Relaxed surfaces of PbIn16Se7S16 (Cm)

Miller indices refer to the conventional cell with roughly a = 14.7 Å, b = 14.6 Å, c = 11.3 Å, beta = 90.0°. A slab's termination, or an adsorbate's site, needn't be the most stable one. Unless it was free, the lattice is the bulk crystal's, which may come from another functional.

A (111) slab (32 In, 2 Pb, 32 S and 14 Se atoms), relaxed in r2SCAN with the first 28 atoms held:
80
Lattice="10.4925 0 0 0.0437 15.5182 0 0 0 29.869" pbc="T T F"
S 1.367 2.154 12.865
S 1.439 10.049 12.872
S 6.607 5.959 12.99
S 6.626 13.944 12.977
In 3.908 10.212 13.228
In 4.106 14.087 13.23
In 3.884 2.413 13.254
In 0.25 4.87 13.27
In 4.126 6.393 13.26
S 3.859 4.353 14.798
S 4.057 8.271 14.797
S 4.036 12.127 14.822
S 3.864 0.455 14.853
Se 7.97 10.36 14.919
Se 10.466 14.177 14.947
In 1.35 0.744 15.002
In 1.328 8.277 14.95
In 6.536 12.437 15.016
Se 7.85 2.561 15.073
In 6.351 4.617 15.178
S 1.192 2.512 16.723
Pb 9.33 6.465 16.664
S 1.469 10.367 16.689
S 6.547 6.439 16.798
S 6.623 14.13 16.849
In 9.485 10.46 16.947
In 9.126 14.402 17.077
In 9.166 2.706 17.248
In 10.432 9.002 6.509
Se 7.899 2.085 7.472
Se 9.917 6.275 7.54
In 8.163 4.496 7.977
Se 7.844 9.739 8.067
In 5.034 11.171 8.285
S 1.492 1.71 8.958
S 1.312 9.587 9.003
Pb 9.072 13.887 8.967
S 6.305 5.803 9.113
S 6.423 13.477 9.052
In 8.241 7.402 9.21
In 9.617 2.023 9.404
In 9.601 10.236 9.933
S 9.184 4.161 10.703
S 9.254 0.137 10.986
In 1.318 0.365 10.956
In 1.306 8.264 11.108
Se 5.363 2.153 11.237
In 6.745 4.283 11.158
In 6.812 12.3 11.151
S 9.333 12.262 11.179
Se 5.547 10.053 11.262
Se 2.59 13.685 11.286
Se 2.464 5.98 11.358
S 9.245 8.134 11.369
Se 5.312 2.737 18.535
S 9.335 8.434 18.472
In 1.354 8.748 18.575
Se 2.728 14.545 18.632
S 9.355 12.413 18.675
S 9.236 0.678 18.796
In 1.214 1.193 18.841
S 9.146 4.607 18.791
In 6.651 4.887 18.758
Se 2.889 6.729 18.783
Se 4.942 10.818 18.841
In 6.524 12.776 18.977
In 1.324 12.524 19.66
S 1.505 2.865 20.589
S 1.355 10.227 20.561
In 4.002 2.963 20.686
In 4.093 7.338 20.888
S 6.559 14.175 20.906
S 6.316 5.97 21.024
In 4.206 14.675 20.996
In 3.796 10.802 21.163
S 2.685 12.941 21.936
S 4.702 5.029 22.03
S 4.102 1.159 22.415
S 4.381 8.956 22.613
In 1.373 1.186 22.84

A (111) slab (32 In, 2 Pb, 32 S and 14 Se atoms), relaxed in r2SCAN with the first 28 atoms held:
80
Lattice="10.4925 0 0 0.0437 15.5182 0 0 0 29.7717" pbc="T T F"
S 1.367 2.154 12.865
S 1.439 10.049 12.872
S 6.607 5.959 12.99
S 6.626 13.944 12.977
In 3.908 10.212 13.228
In 4.106 14.087 13.23
In 3.884 2.413 13.254
In 0.25 4.87 13.27
In 4.126 6.393 13.26
S 3.859 4.353 14.798
S 4.057 8.271 14.797
S 4.036 12.127 14.822
S 3.864 0.455 14.853
Se 7.97 10.36 14.919
Se 10.466 14.177 14.947
In 1.35 0.744 15.002
In 1.328 8.277 14.95
In 6.536 12.437 15.016
Se 7.85 2.561 15.073
In 6.351 4.617 15.178
S 1.192 2.512 16.723
Pb 9.33 6.465 16.664
S 1.469 10.367 16.689
S 6.547 6.439 16.798
S 6.623 14.13 16.849
In 9.485 10.46 16.947
In 9.126 14.402 17.077
In 9.166 2.706 17.248
In 0.712 2.36 6.358
In 7.206 4.726 6.475
Se 8.398 2.198 7.112
Se 10.345 5.764 7.39
Se 8.431 9.804 7.416
In 10.445 8.254 7.48
In 5.169 11.015 8.244
Pb 9.117 13.788 8.833
S 6.481 13.337 8.934
S 1.436 2.013 9.012
S 1.406 9.568 8.997
S 6.488 5.719 9.057
In 9.468 2.148 9.391
In 8.864 6.038 9.539
In 9.44 10.09 9.785
S 9.258 0.116 10.816
In 1.298 0.457 10.965
S 9.094 4.028 11.023
S 9.328 12.12 11.041
Se 5.234 2.138 11.143
In 6.501 4.311 11.129
S 9.343 7.932 11.108
Se 2.753 13.872 11.101
Se 2.58 6.007 11.241
In 1.397 8.255 11.205
Se 5.498 10.106 11.169
In 6.796 12.338 11.157
S 9.327 8.437 18.447
Se 5.293 2.776 18.501
In 1.353 8.789 18.628
S 9.362 12.412 18.646
S 9.149 4.649 18.735
Se 2.685 14.61 18.688
S 9.216 0.693 18.766
In 6.633 4.877 18.801
Se 2.866 6.768 18.766
Se 4.988 10.757 18.799
In 1.206 1.277 18.98
In 6.521 12.74 19.005
In 1.352 12.638 19.799
S 1.511 3.105 20.452
S 1.341 10.295 20.568
In 3.945 2.918 20.707
In 4.03 7.274 20.937
S 6.603 14.15 20.893
S 6.347 5.999 21.02
In 3.834 10.799 21.131
In 4.264 14.785 21.106
S 4.722 5.051 22.007
S 2.797 12.933 21.963
S 4.217 1.237 22.438
S 4.344 8.953 22.597

A (100) slab (32 In, 2 Pb, 32 S and 14 Se atoms), relaxed in r2SCAN with the first 32 atoms held:
80
Lattice="11.4015 0 0 0 14.8323 0 0 0 29.5218" pbc="T T F"
In 4.645 7.416 12.621
Se 7.031 0 12.832
Se 9.797 3.679 12.828
In 11.246 5.756 12.768
In 11.246 9.076 12.768
Se 9.797 11.154 12.828
In 11.388 1.719 12.904
S 2.374 5.534 12.913
S 2.374 9.299 12.913
In 11.388 13.114 12.904
S 2.474 1.92 12.993
S 2.474 12.912 12.993
Pb 8.111 7.416 14.632
S 10.807 7.416 14.628
S 11.021 0 14.72
In 2.78 3.759 14.712
In 2.78 11.074 14.712
In 8.531 0 14.889
S 5.246 3.824 14.881
S 5.246 11.008 14.881
S 8.163 1.852 16.527
S 8.163 12.98 16.527
In 5.74 2.004 16.571
In 5.74 12.829 16.571
Se 1.201 3.791 16.682
S 8.174 5.531 16.684
Se 4.154 7.416 16.709
S 8.174 9.301 16.684
Se 1.201 11.041 16.682
In 5.736 5.425 16.844
In 5.736 9.407 16.844
Se 4.145 0 16.855
Pb 7.576 0 7.185
In 2.452 5.011 7.218
In 2.452 9.821 7.218
S 5.126 3.943 7.432
S 5.126 10.889 7.432
Se 4.709 0 8.088
S 8.112 1.818 9.081
In 5.632 2.189 9.116
In 5.632 12.643 9.116
S 8.112 13.014 9.081
Se 1.166 3.716 9.29
In 5.813 5.394 9.3
In 5.813 9.438 9.3
Se 1.166 11.116 9.29
S 8.227 5.241 9.578
S 8.227 9.591 9.578
Se 4.243 7.416 9.657
In 8.988 7.416 9.914
In 8.553 0 10.793
S 11.263 7.416 10.875
S 11.035 0 11.059
S 5.243 3.628 11.125
S 5.243 11.205 11.125
In 2.754 3.659 11.153
In 2.754 11.173 11.153
In 8.438 7.416 18.248
S 5.306 3.6 18.505
S 5.306 11.233 18.505
In 8.326 0 18.676
S 11.209 0 18.698
In 2.807 3.878 18.697
In 2.807 10.955 18.697
In 2.34 0 18.833
S 10.75 7.416 19.163
S 2.511 1.952 20.314
S 2.783 5.661 20.349
S 2.783 9.171 20.349
S 2.511 12.881 20.314
Se 6.958 7.416 20.396
In 11.4 1.677 20.74
Se 10.046 3.843 20.696
In 0.468 5.577 20.746
In 0.468 9.255 20.746
Se 10.046 10.99 20.696
In 11.4 13.155 20.74
In 9.218 7.416 21.343
S 10.979 0 22.427
S 11.252 7.416 22.59

A (110) slab (32 In, 2 Pb, 32 S and 14 Se atoms), relaxed in r2SCAN with the first 36 atoms held:
80
Lattice="11.4015 0 0 -0.064 20.9849 0 0 0 24.9124" pbc="T T F"
In 8.612 3.807 10.909
In 8.58 14.3 10.909
S 11.088 3.944 11.046
In 2.748 9.185 10.97
S 5.214 9.351 11.043
S 11.056 14.436 11.046
In 2.716 19.678 10.97
S 5.182 19.844 11.043
S 8.174 1.341 11.109
In 11.356 6.465 11.135
S 2.442 6.67 11.055
S 8.142 11.833 11.109
In 11.324 16.957 11.135
S 2.41 17.163 11.055
In 5.736 1.379 11.298
In 5.704 11.872 11.298
Se 1.201 0.109 12.339
Se 6.999 5.198 12.3
Se 1.169 10.601 12.339
Se 6.967 15.691 12.3
In 5.708 9.26 13.525
In 5.676 19.752 13.525
In 11.356 4.035 13.567
S 10.989 6.534 13.634
S 8.131 9.122 13.602
In 11.324 14.528 13.567
S 10.957 17.026 13.634
S 8.099 19.614 13.602
S 5.276 1.279 13.789
In 2.804 1.454 13.756
S 2.442 3.956 13.772
In 8.499 6.654 13.754
S 5.244 11.771 13.789
In 2.771 11.946 13.756
S 2.41 14.448 13.772
In 8.467 17.147 13.754
S 4.668 5.954 7.367
S 10.366 0.605 7.509
Se 0.16 17.011 7.587
S 4.741 16.859 7.678
S 10.626 11.852 8.085
Pb 7.998 0.906 8.303
S 8.004 3.926 8.441
S 2.274 9.301 8.436
Pb 8.001 11.785 8.354
In 11.157 19.478 8.412
S 7.889 14.531 8.494
In 2.5 17.432 8.461
S 2.3 19.98 8.542
In 3.024 6.961 8.68
In 5.666 4.29 8.875
In 5.498 15.009 8.922
In 11.222 9.784 8.98
Se 9.836 7.801 9.626
Se 4.054 13.217 9.946
Se 4.045 2.867 10.123
Se 9.853 18.936 10.583
Se 9.887 2.111 14.25
Se 4.032 7.673 14.702
Se 9.755 12.947 14.786
Se 4.177 18.58 15.178
In 5.6 5.906 15.676
In 11.161 11.123 15.837
In 5.53 16.595 15.951
In 8.654 19.553 16.031
S 7.911 6.259 16.141
S 2.214 11.364 16.123
S 2.296 1.143 16.236
In 2.365 3.718 16.331
S 8.031 17.154 16.279
In 7.718 9.318 16.419
In 11.044 1.726 16.482
In 2.286 14.503 16.64
In 5.161 1.269 16.823
S 4.995 14.524 16.782
S 10.226 9.261 16.914
S 4.663 4.147 17.06
In 4.185 9.516 17.257
Se 0.166 4.052 17.497
S 9.824 20.818 17.622

A (20-1) slab (32 In, 2 Pb, 32 S and 14 Se atoms), relaxed in r2SCAN with the first 25 atoms held:
80
Lattice="14.8323 0 0 7.4162 13.5778 0 0 0 26.9056" pbc="T T F"
Se 7.416 5.65 11.239
S 7.416 0.693 11.925
S 14.832 0.463 11.965
S 11.009 7.515 12.027
S 18.656 7.515 12.027
Se 14.832 9.898 12.525
Se 3.625 3.09 12.703
Se 11.207 3.09 12.703
Pb 7.416 11.787 13.443
In 14.832 12.279 13.428
In 3.677 5.5 13.463
In 11.155 5.5 13.463
In 7.416 7.785 13.653
S 7.416 2.641 14.987
S 14.832 2.805 15.037
S 12.98 12.866 15.001
S 16.684 12.866 15.001
S 5.534 6.043 15.139
S 9.299 6.043 15.139
S 9.301 12.96 15.126
S 20.364 12.96 15.126
S 12.912 6.17 15.152
S 16.753 6.17 15.152
S 11.008 9.523 15.217
S 18.657 9.523 15.217
Pb 14.832 7.142 7.315
S 7.416 12.504 8.628
S 13.089 8.582 8.823
S 16.576 8.582 8.823
S 14.832 12.238 8.832
S 5.602 2.139 8.867
S 9.23 2.139 8.867
In 14.832 4.127 8.852
S 1.843 2.311 8.957
S 12.989 2.311 8.957
S 3.688 5.489 9.017
S 11.144 5.489 9.017
S 5.301 9.05 9.004
S 9.531 9.05 9.004
In 7.416 10.09 9.015
In 14.832 10.064 9.965
In 1.717 0.138 10.145
In 5.698 0.098 10.115
In 9.134 0.098 10.115
In 13.116 0.138 10.145
In 3.876 3.234 10.122
In 10.956 3.234 10.122
In 5.456 6.905 10.128
In 9.376 6.905 10.128
In 12.797 6.774 10.448
In 16.867 6.774 10.448
Se 11.103 12.362 10.976
Se 18.562 12.362 10.976
Se 14.832 5.493 11.462
In 7.416 0.528 15.967
In 14.832 0.567 16.106
In 13.025 4.059 16.311
In 16.64 4.059 16.311
In 11.062 7.39 16.485
In 18.603 7.39 16.485
In 12.796 10.796 16.479
In 16.868 10.796 16.479
In 5.745 3.967 16.593
In 9.088 3.967 16.593
In 9.501 11.003 16.711
In 20.164 11.003 16.711
Se 3.642 2.607 17.199
Se 11.19 2.607 17.199
Se 14.832 9.441 17.169
Se 7.416 9.743 17.439
S 14.832 4.76 18.214
S 7.416 4.235 18.321
S 11.312 11.494 18.325
S 18.353 11.494 18.325
Se 14.832 0.158 18.755
In 14.832 2.546 18.891
Se 11.221 7.05 18.903
Se 18.444 7.05 18.903
In 12.28 9.345 20.034
In 17.385 9.345 20.034

A (11-1) slab (32 In, 2 Pb, 32 S and 14 Se atoms), relaxed in r2SCAN with the first 28 atoms held:
80
Lattice="10.4925 0 0 0.0259 15.4712 0 0 0 29.8852" pbc="T T F"
In 1.279 0.631 12.742
In 1.259 8.587 12.669
In 1.325 4.678 12.799
S 4.022 12.19 13.014
In 1.294 12.343 13.02
S 9.281 0.409 13.138
S 3.839 4.506 13.075
S 9.238 8.43 13.172
Se 2.7 0.588 14.839
In 4.037 2.732 14.821
In 9.056 6.592 14.826
In 4.092 10.503 14.758
S 6.557 2.468 14.942
Se 10.396 4.45 14.873
Se 2.469 8.51 14.943
Pb 9.296 13.901 14.968
S 6.512 14.033 15.006
S 6.553 6.342 15.078
S 6.572 10.197 15.168
In 0.215 10.387 16.277
In 6.686 0.556 16.522
In 6.466 4.375 16.613
In 6.638 8.273 16.718
In 6.317 12.267 16.687
S 3.966 4.156 16.906
S 3.824 11.866 16.918
S 9.151 0.364 16.971
S 9.164 7.958 16.987
Pb 9.272 6.559 7.319
S 6.081 14.838 7.26
S 6.583 6.939 7.363
S 6.956 3.294 7.472
S 5.878 10.841 7.761
In 6.593 1.223 8.768
In 9.18 3.752 8.932
In 5.953 5.064 8.884
S 4.317 11.763 8.859
In 6.505 13.204 8.892
In 6.667 8.804 9.039
S 9.1 1.104 9.148
S 3.604 4.84 9.191
S 9.176 8.527 9.217
Se 8.01 12.681 10.8
In 9.456 14.807 10.848
In 3.747 3.113 10.87
Se 5.364 1.188 11.034
Se 7.569 4.884 11.071
In 9.099 6.942 11.112
S 1.494 10.404 11.08
In 3.994 10.596 11.08
S 1.418 14.238 11.097
S 1.121 6.537 11.193
Se 5.42 8.5 11.228
S 1.253 2.669 11.267
S 1.371 2.506 18.39
In 3.897 2.215 18.518
Se 5.213 0.088 18.604
Se 7.986 3.978 18.579
S 1.195 6.448 18.558
Se 7.839 11.995 18.709
S 1.246 14.044 18.666
Se 5.197 8.098 18.791
In 3.8 10.233 18.787
In 9.164 14.16 18.837
In 9.071 6.238 18.876
In 2.343 4.61 19.443
S 1.359 10.101 19.358
In 0.887 0.739 19.994
S 4.238 3.692 20.565
In 0.818 7.952 20.582
S 4.241 11.749 20.843
In 2.276 13.331 20.809
S 9.165 0.157 20.893
S 8.998 7.402 20.979
In 5.602 1.257 21.492
Se 2.676 0.257 21.836
In 2.396 10.384 21.92
Se 2.537 7.953 22.484
Se 0.738 12.212 22.598
In 0.069 14.973 23.402

A (010) slab (64 In, 4 Pb, 64 S and 28 Se atoms), relaxed in r2SCAN with the first 56 atoms held:
160
Lattice="14.8449 0 0 0.0983 22.8028 0 0 0 29.2523" pbc="T T F"
In 3.677 5.613 12.623
In 11.373 5.617 12.635
In 3.726 17.015 12.623
In 11.422 17.018 12.635
S 11.202 3.18 12.741
S 0.114 8.896 12.706
S 7.456 8.996 12.744
S 11.251 14.581 12.741
S 0.163 20.297 12.706
S 7.506 20.397 12.744
S 3.623 3.191 12.774
S 3.672 14.592 12.774
In 14.88 11.383 12.907
In 14.93 22.784 12.907
In 7.273 0.124 12.966
In 7.323 11.525 12.966
S 1.803 0.341 14.626
S 12.986 0.257 14.626
S 5.432 0.368 14.626
S 9.135 0.556 14.626
In 12.804 2.734 14.626
In 1.984 2.83 14.626
In 5.63 3.082 14.626
Pb 9.151 3.251 14.626
Se 14.777 4.338 14.626
In 7.155 6.726 14.626
Se 3.968 7.207 14.626
Se 11.244 7.199 14.626
S 1.852 11.742 14.626
S 13.035 11.659 14.626
S 5.481 11.769 14.626
S 9.184 11.957 14.626
In 12.853 14.136 14.626
In 2.033 14.231 14.626
In 5.679 14.484 14.626
Pb 9.2 14.652 14.626
Se 14.827 15.74 14.626
In 7.204 18.127 14.626
Se 4.017 18.608 14.626
Se 11.293 18.601 14.626
In 7.273 0.124 16.286
In 14.88 11.383 16.345
In 7.323 11.525 16.286
In 14.93 22.784 16.345
S 3.623 3.191 16.478
S 11.202 3.18 16.511
S 0.114 8.896 16.547
S 7.456 8.996 16.509
S 3.672 14.592 16.478
S 11.251 14.581 16.511
S 0.163 20.297 16.547
S 7.506 20.397 16.509
In 3.677 5.613 16.63
In 11.373 5.617 16.617
In 3.726 17.015 16.63
In 11.422 17.018 16.617
Pb 3.131 12.812 6.846
S 0.187 12.986 7.15
Se 2.481 18.101 7.081
Se 12.471 18.38 7.061
S 6.114 12.09 7.154
S 9.987 11.47 7.694
In 14.873 17.85 7.994
Se 8.07 15.597 8.089
In 9.806 13.771 8.219
S 2.997 10.858 8.472
In 14.41 14.981 8.466
In 7.761 10.971 8.574
S 4.1 2.076 8.655
In 6.179 13.99 8.7
S 10.923 2.943 8.894
In 10.967 5.58 8.888
S 14.805 8.863 9.05
In 0.692 11.337 8.977
S 0.093 20.293 9.006
S 7.583 8.54 9.107
S 3.811 14.517 9.087
S 11.848 14.819 9.089
In 3.477 16.954 9.094
In 11.461 17.273 9.097
S 7.139 21.053 9.195
In 5.565 0.434 9.81
In 4.001 4 10.089
In 12.21 1.936 10.524
S 2.044 5.638 10.723
In 1.702 8.234 10.72
Se 7.659 12.705 10.703
S 5.476 17.464 10.731
S 9.607 17.868 10.724
Se 14.673 1.421 10.842
In 1.776 20.037 10.773
In 9.172 20.342 10.753
S 13.058 6.002 10.894
In 5.844 8.171 10.85
Se 14.576 12.813 10.865
In 5.791 19.873 10.921
In 13.252 20.109 10.865
Se 11.299 21.793 10.872
In 13.155 8.457 10.956
S 1.898 17.551 11.018
S 13.18 17.626 10.99
Se 7.305 1.774 11.084
S 5.732 5.594 11.116
In 9.302 8.314 11.07
Se 11.159 9.997 11.152
Se 3.874 21.572 11.247
S 9.264 5.903 11.334
Se 3.781 9.314 11.699
Se 3.831 20.716 17.554
S 9.313 17.304 17.919
Se 3.825 10.171 18.005
S 5.781 16.995 18.136
Se 11.209 21.399 18.1
S 1.849 6.149 18.234
Se 7.355 13.175 18.168
In 9.351 19.716 18.183
S 13.131 6.225 18.262
In 5.742 8.471 18.332
In 13.204 19.858 18.296
Se 14.526 1.412 18.388
In 13.202 8.708 18.387
Se 11.249 10.391 18.38
Se 14.723 12.823 18.41
S 13.107 17.404 18.358
In 5.893 19.573 18.402
Se 7.61 1.304 18.549
S 5.427 6.062 18.522
S 9.558 6.466 18.529
In 1.727 8.635 18.479
In 9.123 8.94 18.499
S 2.093 17.039 18.529
In 1.751 19.635 18.532
In 12.259 13.337 18.729
In 4.05 15.401 19.163
In 5.614 11.836 19.443
S 7.09 9.651 20.057
S 7.632 19.941 20.146
S 3.762 3.116 20.165
S 11.799 3.417 20.163
In 3.428 5.552 20.159
In 11.412 5.872 20.155
S 0.044 8.892 20.246
S 14.854 20.264 20.203
In 0.742 22.739 20.275
S 10.972 14.344 20.358
In 11.016 16.981 20.364
In 6.13 2.589 20.552
S 4.15 13.477 20.597
In 7.81 22.373 20.678
In 14.361 3.579 20.786
S 3.046 22.26 20.781
In 9.756 2.369 21.034
Se 8.021 4.196 21.163
In 14.824 6.448 21.258
S 9.938 0.069 21.558
S 6.065 0.689 22.098
S 0.138 1.585 22.103
Se 2.432 6.699 22.172
Se 12.421 6.979 22.191
Pb 3.082 1.411 22.407
